Relaxed point defects in Y3CuSnS7 (P63)

Each is one defect in a periodic cell, named by the atoms that it adds and removes. Nearby atoms may have rearranged, and its site needn't be the most stable one. Unless it was free, the lattice is the bulk crystal's, which may come from another functional.

One S vacancy (Cu4S27Sn4Y12, charge +2), relaxed in r2SCAN:
47
Lattice="9.7365 0 0 4.8682 8.432 0 0 0 12.5169" pbc="T T T"
S 7.805 0.937 0.392
S 1.836 1.268 0.422
S 5.132 6.202 0.512
Cu 4.906 8.394 0.685
S 9.937 7.743 1.415
S 11.445 4.395 1.471
S 4.871 2.862 1.889
Sn 10.571 6.047 2.933
Y 6.905 1.339 2.997
Y 2.484 1.742 3.066
Y 4.994 5.389 3.18
S 9.516 2.193 3.467
S 6.791 7.386 3.489
Cu 9.733 0.015 3.645
S 12.664 7.229 3.726
S 4.657 0.667 4.593
S 6.775 3.717 4.58
S 3.067 3.967 4.673
S 9.721 5.623 5.089
Sn 4.869 2.767 5.731
Y 9.436 3.005 6.147
Y 7.584 7.135 6.147
Y 12.035 6.697 6.451
S 1.811 1.221 6.601
S 4.98 6.232 6.604
S 7.725 0.981 6.688
Cu 9.709 0.002 6.781
S 7.76 4.709 7.749
S 11.385 4.362 7.825
S 9.824 7.744 7.846
S 4.855 2.788 8.112
Sn 9.639 5.602 8.94
Y 2.504 1.761 9.207
Y 5.199 5.358 9.219
Y 6.949 1.298 9.299
S 9.589 2.142 9.741
S 12.747 7.167 9.679
S 6.831 7.464 9.738
Cu 4.837 8.378 9.976
S 4.651 0.716 10.898
S 3.155 4.056 10.856
S 6.829 3.709 10.976
S 9.701 5.593 11.342
Sn 4.855 2.834 12.026
Y 9.518 2.916 12.282
Y 12.195 6.611 12.264
Y 7.644 7.306 12.291

One S vacancy (Cu4S27Sn4Y12, charge -2), relaxed in r2SCAN:
47
Lattice="9.7365 0 0 4.8682 8.432 0 0 0 12.5169" pbc="T T T"
Y 11.996 6.649 0.142
S 7.824 1.004 0.466
S 1.869 1.237 0.48
S 5.136 6.2 0.496
Cu 4.905 8.388 0.659
S 9.901 7.774 1.614
S 11.491 4.391 1.66
S 4.932 2.883 1.833
Sn 9.265 5.417 2.398
Y 6.933 1.274 3.027
Y 2.528 1.789 3.068
Y 5.034 5.453 3.115
S 9.583 2.201 3.489
S 12.747 7.226 3.524
S 6.825 7.446 3.566
Cu 9.722 0.009 3.681
S 6.788 3.73 4.531
S 4.698 0.732 4.572
S 3.165 4.004 4.596
S 9.759 5.659 4.884
Sn 4.906 2.812 5.739
Y 9.475 3.176 6.115
Y 11.994 6.652 6.135
Y 7.744 7.05 6.19
S 7.798 1.032 6.63
S 1.876 1.179 6.585
S 4.962 6.236 6.629
Cu 0.013 0.009 6.792
S 11.531 4.34 7.556
S 9.977 7.773 7.644
S 7.823 4.725 7.684
S 4.896 2.809 8.121
Sn 9.86 5.593 9.042
Y 2.484 1.797 9.144
Y 6.977 1.254 9.231
Y 5.151 5.405 9.226
S 6.84 7.465 9.766
S 9.619 2.201 9.852
S 12.736 7.212 9.968
Cu 14.596 8.421 10.061
S 4.636 0.7 10.821
S 3.091 4.037 10.826
S 6.766 3.688 10.867
S 9.586 5.546 11.841
Sn 4.821 2.819 11.958
Y 7.717 7.28 12.389
Y 9.644 2.992 12.512

One S vacancy (Cu4S27Sn4Y12, charge +1, atomic moments summing to 0.6 μB), relaxed in r2SCAN:
47
Lattice="9.7365 0 0 4.8682 8.432 0 0 0 12.5169" pbc="T T T"
S 1.854 1.243 0.439
S 7.818 0.966 0.465
S 5.17 6.202 0.508
Cu 4.914 8.391 0.7
S 11.357 4.398 1.519
S 9.893 7.696 1.453
S 4.891 2.853 1.894
Sn 9.484 5.567 2.581
Y 6.946 1.287 3.069
Y 2.504 1.764 3.075
Y 5.003 5.436 3.158
S 9.567 2.195 3.513
S 6.833 7.423 3.532
S 12.732 7.225 3.556
Cu 14.594 8.428 3.691
S 4.677 0.691 4.623
S 6.795 3.735 4.597
S 3.091 4.012 4.663
S 9.739 5.643 4.989
Sn 4.875 2.807 5.736
Y 9.459 3.061 6.15
Y 12.069 6.693 6.176
Y 7.631 7.118 6.18
S 1.838 1.227 6.621
S 4.992 6.241 6.642
S 7.758 0.989 6.663
Cu 9.736 0.012 6.813
S 11.454 4.412 7.766
S 7.803 4.721 7.797
S 9.923 7.737 7.78
S 4.891 2.81 8.121
Sn 9.727 5.626 8.918
Y 2.526 1.786 9.209
Y 6.984 1.281 9.289
Y 5.162 5.39 9.271
S 9.619 2.169 9.748
S 6.855 7.481 9.707
S 12.772 7.201 9.868
Cu 4.875 8.409 10.021
S 4.664 0.719 10.865
S 3.149 4.046 10.89
S 6.833 3.703 10.967
S 9.741 5.604 11.32
Sn 4.869 2.822 12.026
Y 9.58 2.934 12.313
Y 7.692 7.314 12.266
Y 12.151 6.634 12.489

One Y vacancy (Cu4S28Sn4Y11, charge -3), relaxed in r2SCAN:
47
Lattice="9.7365 0 0 4.8682 8.432 0 0 0 12.5169" pbc="T T T"
S 7.723 0.906 0.388
S 5.003 6.279 0.378
Cu 9.76 0.11 0.542
S 1.984 1.109 0.453
S 11.685 4.46 1.637
S 7.693 4.721 1.585
S 9.904 7.614 1.561
S 4.878 2.771 1.853
Sn 9.733 5.423 2.58
Y 7.078 1.345 2.933
Y 2.48 1.767 2.962
Y 5.143 5.399 2.967
S 12.794 7.267 3.595
S 6.823 7.463 3.601
S 9.633 2.235 3.694
Cu 9.753 0.037 3.862
S 4.719 0.711 4.557
S 3.178 4.039 4.624
S 6.782 3.734 4.667
S 9.748 5.584 5.009
Sn 4.872 2.786 5.745
Y 12.088 6.689 6.139
Y 7.641 7.106 6.155
Y 9.482 3.009 6.368
S 7.734 0.946 6.651
S 1.907 1.202 6.691
S 4.996 6.251 6.724
Cu 0.021 0.025 6.873
S 9.924 7.733 7.728
S 11.496 4.471 7.784
S 7.825 4.8 7.809
S 4.841 2.799 8.132
Sn 9.76 5.67 8.982
Y 6.964 1.312 9.303
Y 2.443 1.776 9.341
S 9.536 2.198 9.403
Y 5.101 5.397 9.356
Cu 9.7 0.041 9.806
S 12.74 7.222 9.828
S 6.805 7.476 9.818
S 6.746 3.723 10.838
S 4.68 0.694 10.856
S 3.111 4.018 10.883
S 9.756 5.597 11.322
Sn 4.863 2.802 11.982
Y 12.071 6.714 12.491
Y 7.644 7.062 12.475

One Y vacancy (Cu4S28Sn4Y11, charge -2, atomic moments summing to 0.8 μB), relaxed in r2SCAN:
47
Lattice="9.7365 0 0 4.8682 8.432 0 0 0 12.5169" pbc="T T T"
S 7.705 0.945 0.409
S 5.033 6.337 0.388
S 1.915 1.054 0.481
Cu 9.665 0.119 0.595
S 9.983 7.634 1.523
S 11.688 4.439 1.638
S 7.71 4.76 1.575
S 4.873 2.776 1.857
Sn 9.754 5.45 2.583
Y 7.048 1.342 3.026
Y 2.478 1.776 3.026
Y 5.153 5.408 3.011
S 12.806 7.261 3.601
S 6.826 7.476 3.605
S 9.619 2.239 3.674
Cu 9.754 0.045 3.898
S 4.703 0.714 4.575
S 3.174 4.048 4.634
S 6.779 3.733 4.671
S 9.753 5.598 5.004
Sn 4.864 2.796 5.758
Y 12.098 6.679 6.146
Y 7.646 7.121 6.164
Y 9.477 3.015 6.356
S 7.729 0.946 6.617
S 1.901 1.216 6.671
S 5.007 6.255 6.708
Cu 0.018 0.03 6.859
S 9.938 7.74 7.735
S 11.5 4.458 7.786
S 7.822 4.804 7.8
S 4.834 2.799 8.141
Sn 9.762 5.667 8.96
Y 6.948 1.292 9.264
Y 2.42 1.805 9.314
Y 5.126 5.392 9.328
S 9.516 2.185 9.389
Cu 9.7 0.03 9.771
S 12.745 7.214 9.825
S 6.811 7.485 9.806
S 6.763 3.708 10.839
S 4.642 0.692 10.87
S 3.133 4.045 10.919
S 9.758 5.537 11.299
Sn 4.889 2.799 11.986
Y 12.052 6.583 12.423
Y 7.724 7.051 12.424

One Sn vacancy (Cu4S28Sn3Y12, charge -4), relaxed in r2SCAN:
47
Lattice="9.7365 0 0 4.8682 8.432 0 0 0 12.5169" pbc="T T T"
Y 9.446 3.189 0.219
Y 11.965 6.609 0.233
Y 7.766 7.047 0.255
S 7.785 1.008 0.381
S 1.882 1.187 0.355
S 4.963 6.246 0.38
Cu 0.016 0.016 0.537
S 11.475 4.342 1.533
S 9.961 7.782 1.542
S 7.737 4.72 1.563
S 4.858 2.801 1.843
Y 6.871 1.168 2.899
Y 2.431 1.912 2.88
Y 5.302 5.361 2.891
S 6.86 7.507 3.448
S 9.535 2.167 3.471
S 12.793 7.166 3.483
Cu 4.864 8.412 3.658
S 4.641 0.699 4.59
S 6.797 3.657 4.624
S 3.173 4.054 4.587
S 9.735 5.618 4.955
Sn 4.855 2.792 5.74
Y 9.454 3.166 6.04
Y 11.972 6.611 6.019
Y 7.741 7.066 6.026
S 7.779 0.999 6.679
S 1.875 1.202 6.7
S 4.983 6.249 6.682
Cu 0.017 0.021 6.862
S 11.446 4.383 7.776
S 7.801 4.756 7.799
S 9.939 7.742 7.77
S 4.857 2.798 8.123
Sn 9.744 5.64 8.918
Y 7.023 1.292 9.308
Y 2.482 1.701 9.334
Y 5.13 5.437 9.312
S 9.607 2.188 9.921
S 12.731 7.208 9.946
S 6.842 7.436 9.94
Cu 4.854 8.41 10.058
S 4.724 0.716 10.806
S 6.764 3.707 10.83
S 3.166 3.991 10.801
S 9.742 5.622 11.314
Sn 4.872 2.794 11.979

One Sn vacancy (Cu4S28Sn3Y12, charge -3, atomic moments summing to 0.7 μB), relaxed in r2SCAN:
47
Lattice="9.7365 0 0 4.8682 8.432 0 0 0 12.5169" pbc="T T T"
Y 9.49 3.134 0.126
Y 7.804 7.127 0.14
Y 11.992 6.59 0.177
S 7.797 0.953 0.414
S 1.836 1.194 0.377
S 4.999 6.186 0.421
Cu 4.888 8.373 0.537
S 11.415 4.346 1.533
S 7.805 4.798 1.527
S 9.966 7.773 1.521
S 4.885 2.839 1.851
Y 2.428 1.924 2.917
Y 6.873 1.159 2.952
Y 5.246 5.406 2.999
S 9.514 2.176 3.452
S 12.796 7.166 3.502
S 6.854 7.517 3.453
Cu 14.6 8.427 3.666
S 4.628 0.699 4.592
S 6.788 3.658 4.621
S 3.154 4.055 4.61
S 9.732 5.626 4.956
Sn 4.848 2.788 5.746
Y 9.451 3.17 6.04
Y 11.97 6.608 6.04
Y 7.743 7.073 6.036
S 7.775 1.001 6.676
S 1.868 1.209 6.685
S 4.988 6.248 6.67
Cu 0.013 0.022 6.862
S 11.446 4.377 7.777
S 7.795 4.753 7.801
S 9.942 7.748 7.781
S 4.863 2.798 8.13
Sn 9.742 5.636 8.905
Y 7.014 1.273 9.3
Y 2.479 1.716 9.303
Y 5.145 5.431 9.293
S 9.6 2.179 9.905
S 12.744 7.199 9.94
S 6.844 7.44 9.919
Cu 4.859 8.405 10.062
S 4.692 0.714 10.831
S 3.159 4.005 10.812
S 6.781 3.691 10.873
S 9.755 5.612 11.294
Sn 4.856 2.803 11.987

One Sn vacancy (Cu4S28Sn3Y12, charge -5, atomic moments summing to 0.7 μB), relaxed in r2SCAN:
47
Lattice="9.7365 0 0 4.8682 8.432 0 0 0 12.5169" pbc="T T T"
Y 9.497 3.214 0.34
Y 11.918 6.641 0.339
S 7.789 1.026 0.393
S 1.887 1.179 0.358
S 4.943 6.24 0.398
Y 7.754 6.997 0.385
Cu 0.014 0.015 0.507
S 11.552 4.334 1.615
S 7.697 4.661 1.649
S 9.936 7.849 1.625
S 4.863 2.806 1.8
Y 6.886 1.225 2.908
Y 2.48 1.879 2.883
Y 5.241 5.349 2.907
S 6.85 7.482 3.435
S 9.567 2.174 3.455
S 12.778 7.189 3.472
Cu 4.865 8.416 3.617
S 4.644 0.722 4.548
S 6.769 3.652 4.6
S 3.186 4.035 4.563
S 9.731 5.618 4.859
Sn 4.85 2.781 5.755
Y 9.449 3.22 6.035
Y 11.928 6.581 6.016
Y 7.786 7.034 6.032
S 7.795 1.026 6.644
S 4.951 6.248 6.647
S 1.903 1.158 6.678
Cu 0.018 0.023 6.842
S 11.467 4.354 7.646
S 7.789 4.753 7.7
S 9.956 7.757 7.661
S 4.858 2.801 8.134
Sn 9.771 5.633 8.978
Y 7.034 1.296 9.264
Y 2.479 1.683 9.298
Y 5.121 5.444 9.266
S 9.615 2.194 9.921
S 6.836 7.421 9.944
S 12.714 7.214 9.953
Cu 14.586 8.409 10.063
S 4.743 0.708 10.78
S 6.763 3.732 10.797
S 3.143 3.987 10.769
S 9.721 5.627 11.597
Sn 4.87 2.802 11.93

One interstitial S atom (Cu4S29Sn4Y12, charge -2), loosely relaxed in r2SCAN:
49
Lattice="9.7365 0 0 4.8682 8.432 0 0 0 12.5169" pbc="T T T"
Cu 4.935 8.261 0.155
S 1.738 1.227 0.479
S 5.01 6.074 0.46
S 7.397 1.826 0.949
S 10.087 7.731 1.395
S 11.404 4.271 1.491
S 7.817 4.892 1.504
S 4.829 2.832 2.527
Sn 9.787 5.676 2.588
Y 2.431 1.806 3.153
Y 5.072 5.404 3.176
S 6.79 7.502 3.548
Y 6.893 1.374 3.571
S 12.725 7.24 3.602
S 9.55 2.236 3.74
Cu 9.683 0.03 3.836
S 4.513 0.646 4.809
S 2.968 4.133 4.787
S 6.776 3.832 4.9
S 9.711 5.667 4.983
Sn 4.734 2.863 5.755
Y 12.067 6.667 6.213
Y 7.602 7.161 6.15
Y 9.423 3.055 6.315
S 7.676 0.979 6.613
S 1.801 1.22 6.721
S 4.989 6.264 6.655
Cu 9.676 0.029 6.835
S 11.402 4.455 7.713
S 7.784 4.822 7.747
S 9.871 7.742 7.732
S 4.802 2.791 8.126
Sn 9.707 5.656 8.884
Y 6.809 1.23 9.322
Y 2.528 1.721 9.331
Y 5.161 5.306 9.289
S 9.591 2.214 9.525
S 12.758 7.115 9.575
Cu 9.671 0.003 9.804
S 6.77 7.426 9.843
S 6.815 3.635 10.718
S 3.063 4.03 10.721
S 4.572 0.642 10.803
S 9.669 5.604 11.254
S 7.832 0.5 11.947
Sn 4.871 2.801 12.244
Y 9.344 3.029 12.196
Y 12.164 6.263 12.219
Y 7.733 7.227 12.43

One interstitial S atom (Cu4S29Sn4Y12, charge -1, atomic moments summing to 0.7 μB), loosely relaxed in r2SCAN:
49
Lattice="9.7365 0 0 4.8682 8.432 0 0 0 12.5169" pbc="T T T"
Cu 4.938 8.27 0.14
S 5.031 6.092 0.44
S 1.732 1.235 0.461
S 7.406 1.833 0.913
S 10.093 7.733 1.434
S 11.389 4.285 1.519
S 7.813 4.884 1.522
S 4.747 2.827 2.277
Sn 9.77 5.678 2.626
Y 2.377 1.814 3.126
Y 5.075 5.403 3.129
Y 6.864 1.324 3.509
S 6.78 7.502 3.534
S 12.724 7.22 3.6
S 9.512 2.222 3.732
Cu 9.672 0.02 3.84
S 2.988 4.112 4.742
S 4.495 0.693 4.762
S 6.711 3.787 4.822
S 9.703 5.656 5.017
Sn 4.714 2.863 5.802
Y 7.595 7.175 6.142
Y 12.079 6.65 6.218
Y 9.43 3.044 6.317
S 7.676 0.97 6.604
S 1.799 1.225 6.731
S 4.998 6.26 6.662
Cu 9.677 0.024 6.838
S 11.424 4.44 7.763
S 7.77 4.816 7.75
S 9.876 7.766 7.754
S 4.802 2.798 8.164
Sn 9.7 5.664 8.876
Y 6.845 1.213 9.299
Y 2.503 1.726 9.345
Y 5.178 5.348 9.294
S 9.574 2.209 9.539
S 12.768 7.096 9.605
Cu 14.548 8.426 9.809
S 6.798 7.451 9.858
S 6.82 3.654 10.747
S 3.126 3.989 10.845
S 4.592 0.688 10.878
S 9.688 5.617 11.249
S 7.838 0.493 11.93
Sn 4.952 2.8 12.201
Y 9.391 3.042 12.223
Y 12.165 6.281 12.273
Y 7.728 7.22 12.47

One interstitial Y atom (Cu4S28Sn4Y13, charge +3), loosely relaxed in r2SCAN:
49
Lattice="9.7365 0 0 4.8682 8.432 0 0 0 12.5169" pbc="T T T"
S 7.826 0.979 0.429
S 1.815 1.224 0.465
S 5.067 6.263 0.473
S 7.801 4.736 1.517
S 9.96 7.714 1.492
S 11.417 4.346 1.569
S 4.804 2.88 1.856
Y 0.054 0.008 2.037
Sn 9.7 5.624 2.683
Y 6.698 1.31 2.937
Y 2.634 1.848 3.178
Y 5.356 5.256 3.2
S 9.663 2.179 3.611
S 12.816 7.22 3.581
S 6.89 7.483 3.563
S 4.711 0.663 4.676
S 6.899 3.561 4.679
S 3.251 4.066 4.677
Cu 8.814 0.482 4.771
S 9.804 5.621 5.054
Sn 4.931 2.774 5.825
Y 12.162 6.629 6.206
Y 7.741 7.163 6.208
Y 9.562 3.069 6.274
S 1.959 1.27 6.646
S 5.112 6.217 6.611
S 7.902 0.931 6.76
Cu 5.058 8.4 6.97
S 11.584 4.428 7.814
S 7.872 4.753 7.775
S 10.056 7.765 7.786
S 4.953 2.796 8.183
Sn 9.803 5.647 8.861
Y 5.238 5.385 9.241
Y 2.575 1.813 9.268
Y 6.993 1.286 9.359
Cu 0.121 0.066 9.512
S 9.629 2.245 9.722
S 6.925 7.477 9.717
S 12.899 7.241 9.918
S 4.694 0.692 10.927
S 6.838 3.702 10.923
S 3.162 4.072 10.895
S 9.731 5.631 11.237
Cu 14.186 8.106 11.782
Sn 4.875 2.825 11.987
Y 9.465 3.111 12.346
Y 12.003 6.46 12.445
Y 7.712 7.165 12.357

One interstitial Sn atom (Cu4S28Sn5Y12, charge +4), loosely relaxed in r2SCAN:
49
Lattice="9.7365 0 0 4.8682 8.432 0 0 0 12.5169" pbc="T T T"
S 5.041 6.431 0.513
S 7.887 1.018 0.608
S 1.814 1.21 0.599
S 7.786 4.782 1.513
S 9.977 7.724 1.517
S 11.399 4.325 1.584
Sn 0.075 0.074 1.859
S 4.895 2.81 1.939
Sn 9.696 5.64 2.689
Y 6.877 1.328 3.233
Y 2.626 1.877 3.241
Y 5.295 5.278 3.158
S 12.834 7.194 3.488
S 9.605 2.111 3.595
S 6.897 7.496 3.564
Cu 4.904 8.312 4.377
S 4.693 0.704 4.725
S 6.881 3.691 4.739
S 3.231 4.114 4.693
S 9.774 5.631 5.057
Sn 4.918 2.835 5.843
Y 12.144 6.666 6.182
Y 9.49 3.066 6.27
Y 7.709 7.175 6.278
S 7.796 0.967 6.635
S 1.903 1.289 6.637
S 5.082 6.291 6.636
Cu 0.062 0.056 6.877
S 11.553 4.43 7.801
S 7.844 4.74 7.813
S 10.029 7.776 7.785
S 4.908 2.826 8.202
Sn 9.794 5.653 8.847
Y 6.969 1.284 9.258
Y 2.556 1.823 9.267
Y 5.244 5.379 9.266
Cu 0.12 0.014 9.45
S 6.938 7.477 9.714
S 9.612 2.189 9.761
S 12.846 7.222 9.877
S 4.685 0.694 10.951
S 6.842 3.68 10.976
S 3.177 4.065 10.976
S 9.725 5.628 11.223
Cu 13.916 8.198 11.648
Sn 4.895 2.799 12.066
Y 7.78 7.174 12.348
Y 9.439 3.174 12.352
Y 11.945 6.425 12.479

One interstitial Sn atom (Cu4S28Sn5Y12, charge +2), loosely relaxed in r2SCAN:
49
Lattice="9.7365 0 0 4.8682 8.432 0 0 0 12.5169" pbc="T T T"
Y 12.063 6.513 0.141
S 5.112 6.378 0.537
S 7.874 1.005 0.647
S 11.305 4.207 1.532
S 7.735 4.748 1.479
S 9.879 7.674 1.546
Sn 0.422 0.32 1.73
S 4.741 2.699 1.997
Sn 9.644 5.543 2.69
Y 5.247 5.289 3.134
Y 6.926 1.326 3.238
S 12.785 7.157 3.449
Y 2.466 1.689 3.672
S 9.536 2.135 3.888
S 6.871 7.355 3.865
Cu 4.806 8.271 4.3
S 6.844 3.711 4.74
S 3.211 4.093 4.722
S 4.761 0.669 4.811
S 9.753 5.595 5.083
Sn 4.934 2.844 5.858
Y 12.133 6.654 6.101
Y 9.479 3.057 6.447
Y 7.705 7.151 6.443
S 7.779 0.928 6.628
S 1.921 1.301 6.627
S 5.026 6.259 6.701
Cu 0.07 0.035 6.841
S 11.637 4.486 7.849
S 10.117 7.754 7.806
S 7.85 4.766 7.875
S 4.906 2.835 8.22
Sn 9.841 5.655 8.888
Y 6.953 1.254 9.24
Y 2.52 1.905 9.344
Y 5.197 5.414 9.292
Cu 0.146 0.098 9.415
S 9.513 2.304 9.397
S 6.985 7.481 9.461
S 12.943 7.327 10.076
S 4.731 0.705 10.934
S 6.814 3.67 10.953
S 3.254 4.146 10.997
S 9.823 5.682 11.258
Cu 14.285 8.273 11.754
S 1.579 1.224 11.995
Sn 4.885 2.786 12.132
Y 9.324 3.156 12.176
Y 7.778 7.218 12.201

One interstitial Sn atom (Cu4S28Sn5Y12, charge +3, atomic moments summing to 0.8 μB), loosely relaxed in r2SCAN:
49
Lattice="9.7365 0 0 4.8682 8.432 0 0 0 12.5169" pbc="T T T"
S 5.057 6.32 0.413
S 7.811 1.015 0.494
S 1.875 1.249 0.503
S 7.789 4.788 1.526
S 9.963 7.725 1.529
S 11.399 4.334 1.579
Sn 0.09 0.057 1.754
S 4.902 2.82 1.947
Sn 9.701 5.639 2.711
Y 6.926 1.325 3.2
Y 2.608 1.852 3.21
Y 5.262 5.32 3.17
S 12.774 7.177 3.578
S 6.901 7.476 3.646
S 9.621 2.176 3.66
Cu 4.865 8.375 4.312
S 4.711 0.702 4.706
S 6.861 3.697 4.73
S 3.214 4.085 4.694
S 9.773 5.631 5.082
Sn 4.913 2.82 5.832
Y 12.14 6.675 6.2
Y 9.512 3.061 6.276
Y 7.704 7.162 6.287
S 7.806 0.974 6.672
S 1.909 1.272 6.685
S 5.073 6.265 6.671
Cu 0.069 0.034 6.854
S 11.561 4.431 7.815
S 7.846 4.738 7.824
S 10.02 7.781 7.8
S 4.907 2.826 8.198
Sn 9.797 5.653 8.853
Y 6.972 1.302 9.282
Y 2.561 1.823 9.296
Y 5.221 5.385 9.29
Cu 0.105 0.037 9.418
S 6.922 7.483 9.729
S 9.615 2.21 9.769
S 12.839 7.234 9.88
S 4.696 0.703 10.949
S 6.837 3.692 10.958
S 3.179 4.063 10.969
S 9.736 5.627 11.233
Cu 14.017 8.141 11.655
Sn 4.901 2.808 12.077
Y 7.773 7.169 12.346
Y 9.422 3.158 12.362
Y 11.956 6.456 12.486

S in place of one Y atom (Cu4S29Sn4Y11, charge +1), loosely relaxed in r2SCAN:
48
Lattice="9.7365 0 0 4.8682 8.432 0 0 0 12.5169" pbc="T T T"
S 5.105 6.371 0.338
S 7.883 1.121 0.352
Cu 9.805 0.124 0.498
S 2.096 1.198 0.537
S 10.211 7.691 1.408
S 7.853 4.819 1.52
S 11.864 4.46 1.681
S 4.983 2.809 1.977
Sn 9.912 5.546 2.533
Y 5.067 5.476 2.987
Y 7.061 1.37 3.162
Y 2.565 1.821 3.18
S 9.646 2.265 3.537
S 6.877 7.484 3.517
S 12.839 7.322 3.634
Cu 0.08 0.079 3.773
S 4.728 0.723 4.672
S 6.812 3.791 4.651
S 3.185 4.096 4.722
S 9.789 5.681 4.94
Sn 4.921 2.848 5.786
Y 9.425 3.118 6.098
Y 7.645 7.143 6.106
Y 12.123 6.66 6.161
S 7.762 1.02 6.646
S 1.863 1.255 6.667
S 5.029 6.311 6.678
Cu 9.746 0.086 6.943
S 9.939 7.73 7.722
S 11.393 4.335 7.781
S 7.79 4.771 7.788
S 4.846 2.832 8.174
Sn 9.729 5.646 8.911
Y 6.813 1.139 9.19
Y 2.454 1.789 9.228
Y 5.237 5.45 9.217
S 12.75 7.105 9.731
S 6.808 7.526 9.792
S 9.367 2.124 9.94
Cu 14.533 8.392 10.093
S 4.624 0.569 10.804
S 3.282 4.028 10.829
S 6.614 3.451 11.074
S 9.716 5.486 11.258
S 8.454 2.927 11.915
Sn 4.242 2.387 12.294
Y 12.16 6.386 12.312
Y 7.789 7.123 12.422

S in place of one Y atom (Cu4S29Sn4Y11, charge -1), loosely relaxed in r2SCAN:
48
Lattice="9.7365 0 0 4.8682 8.432 0 0 0 12.5169" pbc="T T T"
S 9.338 2.02 0.138
S 5.023 6.263 0.357
S 1.988 1.054 0.51
S 7.69 0.851 0.64
Cu 0.052 0.001 0.677
S 9.995 7.627 1.456
S 7.706 4.769 1.588
S 11.677 4.402 1.661
S 4.9 2.745 1.889
Sn 9.754 5.474 2.58
Y 5.149 5.424 2.994
Y 2.488 1.823 3.138
Y 7.062 1.411 3.351
S 12.814 7.285 3.58
S 6.833 7.502 3.576
S 9.626 2.272 3.718
Cu 9.766 0.062 3.889
S 4.671 0.767 4.632
S 3.156 4.119 4.639
S 6.75 3.845 4.737
S 9.742 5.643 4.994
Sn 4.825 2.879 5.787
Y 12.1 6.679 6.121
Y 7.617 7.137 6.153
Y 9.475 3.067 6.367
S 7.688 0.984 6.468
S 1.898 1.244 6.61
Cu 9.72 0.089 6.838
S 4.989 6.309 6.752
S 9.936 7.771 7.728
S 11.511 4.494 7.79
S 7.803 4.85 7.806
S 4.804 2.845 8.155
Sn 9.76 5.694 8.939
Y 6.897 1.285 9.15
Y 2.407 1.807 9.249
S 9.476 2.188 9.186
Y 5.12 5.415 9.358
Cu 9.676 0.055 9.691
S 6.79 7.522 9.821
S 12.726 7.259 9.875
S 6.767 3.661 10.842
S 4.655 0.689 10.863
S 3.117 4.013 10.915
S 9.737 5.446 11.273
Sn 4.88 2.788 12.003
Y 12.03 6.436 12.385
Y 7.74 6.963 12.384

S in place of one Y atom (Cu4S29Sn4Y11, charge -3), loosely relaxed in r2SCAN:
48
Lattice="9.7365 0 0 4.8682 8.432 0 0 0 12.5169" pbc="T T T"
S 6.971 0.767 0.385
S 4.969 6.415 0.389
S 2.448 1.015 0.52
S 8.759 1.804 0.523
Cu 0.415 0.165 0.636
S 9.839 7.398 1.471
S 11.574 4.265 1.599
S 7.594 4.695 1.673
S 4.894 2.988 1.934
Sn 9.699 5.294 2.614
Y 7.298 1.77 2.887
Y 2.609 1.82 3.048
Y 5.143 5.558 2.998
S 12.783 7.443 3.477
S 6.854 7.555 3.648
Cu 9.774 0.129 3.87
S 9.778 2.353 3.856
S 4.867 0.843 4.498
S 3.211 4.17 4.628
S 6.815 3.954 4.754
S 9.758 5.642 5.013
Sn 4.915 2.891 5.716
Y 12.103 6.762 6.018
Y 7.58 7.046 6.189
Y 9.54 3.058 6.466
S 7.754 1.003 6.594
S 1.956 1.202 6.656
S 4.959 6.302 6.759
Cu 9.77 0.08 6.894
S 9.942 7.743 7.643
S 11.567 4.523 7.779
S 7.844 4.796 7.845
S 4.833 2.84 8.09
Sn 9.805 5.707 8.93
Y 6.931 1.327 9.203
Y 2.442 1.789 9.273
S 9.536 2.188 9.359
Y 5.023 5.369 9.393
Cu 9.671 0.035 9.78
S 6.759 7.44 9.793
S 12.698 7.245 9.908
S 4.62 0.639 10.589
S 6.66 3.666 10.857
S 3.136 3.958 10.949
S 9.721 5.425 11.25
Sn 4.846 2.556 12.054
Y 7.671 6.886 12.393
Y 11.987 6.408 12.457

S in place of one Y atom (Cu4S29Sn4Y11, charge -5), loosely relaxed in r2SCAN:
48
Lattice="9.7365 0 0 4.8682 8.432 0 0 0 12.5169" pbc="T T T"
S 6.981 0.708 0.38
S 4.927 6.321 0.523
S 2.504 0.882 0.555
S 8.821 1.651 0.574
Cu 0.496 0.051 0.926
S 9.805 7.273 1.429
S 11.616 4.17 1.53
S 7.575 4.556 1.7
S 4.934 2.913 2.417
Sn 9.726 5.165 2.559
Y 7.32 1.758 2.861
Y 2.632 1.765 3.047
Y 5.111 5.457 3.148
S 12.75 7.422 3.492
S 6.84 7.493 3.615
Cu 9.769 0.094 3.782
S 9.799 2.326 3.861
S 4.71 0.635 4.662
S 3.132 4.182 4.745
S 6.912 3.846 4.876
S 9.766 5.623 4.946
Sn 4.899 2.816 5.622
Y 12.091 6.773 6.028
Y 7.693 7.185 6.139
Y 9.48 3.098 6.452
S 7.755 1.005 6.626
S 4.997 6.336 6.648
S 1.927 1.259 6.671
Cu 9.776 0.097 6.866
S 9.971 7.755 7.626
S 11.532 4.579 7.695
S 7.862 4.918 7.762
S 4.839 2.897 8.006
Sn 9.81 5.736 8.922
Y 6.908 1.482 9.244
Y 2.506 1.891 9.265
S 9.559 2.303 9.332
Y 5.023 5.421 9.293
Cu 9.679 0.141 9.736
S 6.736 7.503 9.813
S 12.704 7.363 9.883
S 4.642 0.757 10.47
S 6.688 3.865 10.708
S 3.054 4.13 10.718
S 9.707 5.491 11.241
Sn 4.795 2.727 12.092
Y 11.994 6.376 12.392
Y 7.57 6.739 12.375
